Relaxed crystal structures

Ba3Zn5In2O11 (F-43m), relaxed in r2SCAN:
{"group": "F-43m", "cell": {"a": 13.357}, "sites": [["Ba", "24f", 0.2061, 0, 0], ["Zn", "16e", 0.4169, 0.4169, 0.4169], ["Zn", "24g", 0.0818, 0.25, 0.25], ["In", "16e", 0.6651, 0.6651, 0.6651], ["O", "4a", 0, 0, 0], ["O", "4b", 0.5, 0.5, 0.5], ["O", "16e", 0.1584, 0.1584, 0.1584], ["O", "16e", 0.8315, 0.8315, 0.8315], ["O", "48h", 0.1656, 0.1656, 0.5024]]}
